Relaxed surfaces of AgAlZn2S4 (I-42m)

Miller indices refer to the conventional cell with roughly a = 5.6 Å, c = 10.6 Å. A slab's termination, or an adsorbate's site, needn't be the most stable one. Unless it was free, the lattice is the bulk crystal's, which may come from another functional.

A (102) slab (5 Ag, 5 Al, 20 S and 10 Zn atoms), relaxed in r2SCAN:
40
Lattice="5.5377 0 0 0 15.3521 0 0 0 22.2881" pbc="T T F"
S 1.741 7.487 6.89
S 1.18 3.81 7.062
S 1.307 14.845 7.25
S 1.421 11.1 7.44
Ag 2.347 1.74 7.557
Zn 2.468 5.477 7.737
Al 2.48 9.23 7.92
Zn 2.477 13.08 7.941
Zn 0.123 3.532 9.049
Ag 0.343 7.354 9.001
S 4.335 1.56 9.126
Al 0.081 15.053 9.084
S 4.359 13.132 9.191
S 4.17 5.405 9.28
Zn 0.019 11.146 9.333
S 4.137 9.277 9.369
Zn 2.853 1.593 10.907
S 1.549 3.533 11.012
S 1.318 15.131 11.009
Al 2.896 5.365 11.144
Ag 2.721 13.041 11.144
S 1.549 7.196 11.276
S 1.318 10.951 11.279
Zn 2.853 9.137 11.381
S 4.137 1.452 12.919
S 4.17 5.324 13.008
Zn 0.019 14.935 12.955
S 4.359 12.949 13.097
Zn 0.123 7.197 13.24
S 4.335 9.169 13.162
Al 0.081 11.028 13.204
Ag 0.343 3.376 13.287
Zn 2.477 13.002 14.347
Al 2.48 1.499 14.368
Zn 2.468 5.252 14.551
Ag 2.347 8.989 14.731
S 1.421 14.982 14.849
S 1.307 11.236 15.038
S 1.18 6.919 15.226
S 1.741 3.242 15.398

A (102) slab with CO added as an adsorbate (10 Ag, 10 Al, 1 C, 1 O, 40 S and 20 Zn atoms), relaxed in r2SCAN with the first 48 atoms held:
82
Lattice="11.0753 0 0 0 15.3521 0 0 0 22.2881" pbc="T T F"
S 1.741 7.487 5.64
S 7.278 7.487 5.64
S 1.18 3.81 5.812
S 6.718 3.81 5.812
S 1.307 14.845 6
S 6.844 14.845 6
S 1.421 11.1 6.19
S 6.958 11.1 6.19
Ag 2.347 1.74 6.307
Ag 7.884 1.74 6.307
Zn 2.468 5.477 6.487
Zn 8.006 5.477 6.487
Al 2.48 9.23 6.67
Al 8.018 9.23 6.67
Zn 2.477 13.08 6.691
Zn 8.015 13.08 6.691
Zn 0.123 3.532 7.799
Zn 5.661 3.532 7.799
Ag 0.343 7.354 7.751
Ag 5.88 7.354 7.751
Al 0.081 15.053 7.834
Al 5.619 15.053 7.834
S 4.335 1.56 7.876
S 9.873 1.56 7.876
S 4.359 13.132 7.941
S 9.897 13.132 7.941
S 4.17 5.405 8.03
S 9.707 5.405 8.03
S 4.137 9.277 8.119
S 9.675 9.277 8.119
Zn 0.019 11.146 8.083
Zn 5.557 11.146 8.083
Zn 2.853 1.593 9.657
Zn 8.39 1.593 9.657
S 1.549 3.533 9.762
S 7.086 3.533 9.762
S 1.318 15.131 9.759
S 6.856 15.131 9.759
Al 2.896 5.365 9.894
Al 8.434 5.365 9.894
Ag 2.721 13.041 9.894
Ag 8.259 13.041 9.894
S 1.549 7.196 10.026
S 7.086 7.196 10.026
S 1.318 10.951 10.029
S 6.856 10.951 10.029
Zn 2.853 9.137 10.131
Zn 8.39 9.137 10.131
S 4.141 1.436 11.652
S 9.674 1.456 11.671
Zn 5.553 14.933 11.69
Zn 0.051 14.965 11.725
S 4.17 5.32 11.759
S 9.688 5.338 11.766
S 9.912 12.966 11.848
S 4.337 9.168 11.911
S 9.87 9.171 11.911
S 4.358 12.942 11.853
Ag 5.864 3.349 12.019
Ag 0.321 3.406 12.021
Zn 0.122 7.199 11.988
Zn 5.658 7.194 11.985
Al 0.078 11.031 11.951
Al 5.621 11.026 11.953
Al 8.01 1.501 13.104
Zn 2.472 12.982 13.104
Zn 8.024 12.998 13.083
Al 2.702 1.43 13.337
Zn 2.458 5.228 13.291
Zn 7.985 5.258 13.299
Ag 2.352 8.966 13.474
Ag 7.887 8.981 13.479
S 1.449 14.967 13.616
S 6.956 14.98 13.593
S 1.306 11.211 13.787
S 6.853 11.237 13.784
S 1.179 6.902 13.973
S 6.702 6.923 13.983
S 1.727 3.219 14.115
S 7.259 3.238 14.143
C 4.002 1.222 15.023
O 4.535 1.223 16.009

A (102) slab with CO added as an adsorbate (10 Ag, 10 Al, 1 C, 1 O, 40 S and 20 Zn atoms), relaxed in r2SCAN with the first 48 atoms held:
82
Lattice="11.0753 0 0 0 15.3521 0 0 0 22.2881" pbc="T T F"
S 1.741 7.487 5.64
S 7.278 7.487 5.64
S 1.18 3.81 5.812
S 6.718 3.81 5.812
S 1.307 14.845 6
S 6.844 14.845 6
S 1.421 11.1 6.19
S 6.958 11.1 6.19
Ag 2.347 1.74 6.307
Ag 7.884 1.74 6.307
Zn 2.468 5.477 6.487
Zn 8.006 5.477 6.487
Al 2.48 9.23 6.67
Al 8.018 9.23 6.67
Zn 2.477 13.08 6.691
Zn 8.015 13.08 6.691
Zn 0.123 3.532 7.799
Zn 5.661 3.532 7.799
Ag 0.343 7.354 7.751
Ag 5.88 7.354 7.751
Al 0.081 15.053 7.834
Al 5.619 15.053 7.834
S 4.335 1.56 7.876
S 9.873 1.56 7.876
S 4.359 13.132 7.941
S 9.897 13.132 7.941
S 4.17 5.405 8.03
S 9.707 5.405 8.03
S 4.137 9.277 8.119
S 9.675 9.277 8.119
Zn 0.019 11.146 8.083
Zn 5.557 11.146 8.083
Zn 2.853 1.593 9.657
Zn 8.39 1.593 9.657
S 1.549 3.533 9.762
S 7.086 3.533 9.762
S 1.318 15.131 9.759
S 6.856 15.131 9.759
Al 2.896 5.365 9.894
Al 8.434 5.365 9.894
Ag 2.721 13.041 9.894
Ag 8.259 13.041 9.894
S 1.549 7.196 10.026
S 7.086 7.196 10.026
S 1.318 10.951 10.029
S 6.856 10.951 10.029
Zn 2.853 9.137 10.131
Zn 8.39 9.137 10.131
S 9.676 1.449 11.668
S 4.134 1.452 11.671
Zn 0.018 14.928 11.707
Zn 5.551 14.932 11.704
S 4.171 5.321 11.756
S 9.709 5.345 11.766
S 4.303 9.171 11.916
S 9.868 9.168 11.915
Al 5.602 11.018 11.943
S 4.352 12.949 11.852
S 9.907 12.933 11.859
Ag 0.331 3.385 12.028
Ag 5.88 3.371 12.034
Zn 0.144 7.226 11.985
Zn 5.641 7.211 11.973
Al 0.098 11.008 11.959
Al 2.47 1.509 13.115
Al 8.015 1.501 13.113
Zn 2.464 12.986 13.109
Zn 8.01 12.997 13.089
Zn 2.463 5.283 13.302
Zn 7.996 5.259 13.293
Ag 7.875 8.988 13.474
S 1.421 14.982 13.6
S 6.958 14.981 13.595
S 1.36 11.166 13.763
S 6.83 11.233 13.78
S 1.25 7.018 13.939
S 6.697 6.924 13.968
S 7.282 3.246 14.146
S 1.738 3.264 14.137
Ag 2.784 8.994 14.088
C 4.081 9.13 15.736
O 4.723 9.127 16.663

A (102) slab (10 Ag, 10 Al, 40 S and 20 Zn atoms), relaxed in HSE06+D4 with the first 48 atoms held:
80
Lattice="11.0753 0 0 0 15.3521 0 0 0 22.2881" pbc="T T F"
S 1.741 7.487 5.64
S 7.278 7.487 5.64
S 1.18 3.81 5.812
S 6.718 3.81 5.812
S 1.307 14.845 6
S 6.844 14.845 6
S 1.421 11.1 6.19
S 6.958 11.1 6.19
Ag 2.347 1.74 6.307
Ag 7.884 1.74 6.307
Zn 2.468 5.477 6.487
Zn 8.006 5.477 6.487
Al 2.48 9.23 6.67
Al 8.018 9.23 6.67
Zn 2.477 13.08 6.691
Zn 8.015 13.08 6.691
Zn 0.123 3.532 7.799
Zn 5.661 3.532 7.799
Ag 0.343 7.354 7.751
Ag 5.88 7.354 7.751
Al 0.081 15.053 7.834
Al 5.619 15.053 7.834
S 4.335 1.56 7.876
S 9.873 1.56 7.876
S 4.359 13.132 7.941
S 9.897 13.132 7.941
S 4.17 5.405 8.03
S 9.707 5.405 8.03
S 4.137 9.277 8.119
S 9.675 9.277 8.119
Zn 0.019 11.146 8.083
Zn 5.557 11.146 8.083
Zn 2.853 1.593 9.657
Zn 8.39 1.593 9.657
S 1.549 3.533 9.762
S 7.086 3.533 9.762
S 1.318 15.131 9.759
S 6.856 15.131 9.759
Al 2.896 5.365 9.894
Al 8.434 5.365 9.894
Ag 2.721 13.041 9.894
Ag 8.259 13.041 9.894
S 1.549 7.196 10.026
S 7.086 7.196 10.026
S 1.318 10.951 10.029
S 6.856 10.951 10.029
Zn 2.853 9.137 10.131
Zn 8.39 9.137 10.131
S 4.135 1.441 11.652
S 9.673 1.441 11.652
S 4.173 5.321 11.735
S 9.711 5.321 11.735
Zn 0.009 14.923 11.686
Zn 5.546 14.923 11.686
S 4.361 12.932 11.821
S 9.899 12.932 11.821
S 4.341 9.173 11.897
S 9.879 9.173 11.897
Al 0.079 11.022 11.934
Al 5.617 11.022 11.934
Ag 0.311 3.364 11.992
Ag 5.849 3.364 11.992
Zn 0.115 7.196 11.965
Zn 5.653 7.196 11.965
Al 2.478 1.488 13.084
Al 8.015 1.488 13.084
Zn 2.484 12.99 13.086
Zn 8.021 12.99 13.086
Zn 2.478 5.254 13.282
Zn 8.016 5.254 13.282
Ag 2.38 8.991 13.482
Ag 7.918 8.991 13.482
S 1.42 14.978 13.568
S 6.958 14.978 13.568
S 1.294 11.225 13.763
S 6.832 11.225 13.763
S 1.181 6.925 13.946
S 6.719 6.925 13.946
S 1.731 3.229 14.095
S 7.269 3.229 14.095

A (102) slab with CO added as an adsorbate (10 Ag, 10 Al, 1 C, 1 O, 40 S and 20 Zn atoms), relaxed in HSE06+D4 with the first 48 atoms held:
82
Lattice="11.0753 0 0 0 15.3521 0 0 0 22.2881" pbc="T T F"
S 1.741 7.487 5.64
S 7.278 7.487 5.64
S 1.18 3.81 5.812
S 6.718 3.81 5.812
S 1.307 14.845 6
S 6.844 14.845 6
S 1.421 11.1 6.19
S 6.958 11.1 6.19
Ag 2.347 1.74 6.307
Ag 7.884 1.74 6.307
Zn 2.468 5.477 6.487
Zn 8.006 5.477 6.487
Al 2.48 9.23 6.67
Al 8.018 9.23 6.67
Zn 2.477 13.08 6.691
Zn 8.015 13.08 6.691
Zn 0.123 3.532 7.799
Zn 5.661 3.532 7.799
Ag 0.343 7.354 7.751
Ag 5.88 7.354 7.751
Al 0.081 15.053 7.834
Al 5.619 15.053 7.834
S 4.335 1.56 7.876
S 9.873 1.56 7.876
S 4.359 13.132 7.941
S 9.897 13.132 7.941
S 4.17 5.405 8.03
S 9.707 5.405 8.03
S 4.137 9.277 8.119
S 9.675 9.277 8.119
Zn 0.019 11.146 8.083
Zn 5.557 11.146 8.083
Zn 2.853 1.593 9.657
Zn 8.39 1.593 9.657
S 1.549 3.533 9.762
S 7.086 3.533 9.762
S 1.318 15.131 9.759
S 6.856 15.131 9.759
Al 2.896 5.365 9.894
Al 8.434 5.365 9.894
Ag 2.721 13.041 9.894
Ag 8.259 13.041 9.894
S 1.549 7.196 10.026
S 7.086 7.196 10.026
S 1.318 10.951 10.029
S 6.856 10.951 10.029
Zn 2.853 9.137 10.131
Zn 8.39 9.137 10.131
S 4.141 1.426 11.635
S 9.669 1.444 11.655
S 4.173 5.317 11.736
S 9.693 5.331 11.742
Zn 5.541 14.919 11.668
Zn 0.04 14.952 11.705
S 4.359 12.925 11.827
S 9.913 12.949 11.821
S 4.343 9.17 11.896
S 9.876 9.175 11.897
Al 0.075 11.026 11.93
Al 5.617 11.02 11.932
Ag 5.833 3.344 11.974
Ag 0.295 3.387 11.98
Zn 0.113 7.197 11.964
Zn 5.649 7.192 11.961
Al 8.003 1.485 13.069
Zn 2.478 12.968 13.091
Zn 8.03 12.981 13.072
Al 2.686 1.423 13.29
Zn 2.468 5.234 13.276
Zn 7.994 5.255 13.28
Ag 2.382 8.97 13.474
Ag 7.917 8.982 13.48
S 1.449 14.962 13.583
S 6.954 14.971 13.562
S 1.291 11.201 13.762
S 6.836 11.223 13.761
S 1.177 6.91 13.944
S 6.703 6.925 13.954
S 1.719 3.209 14.061
S 7.244 3.22 14.088
C 4.022 1.228 14.974
O 4.574 1.225 15.942
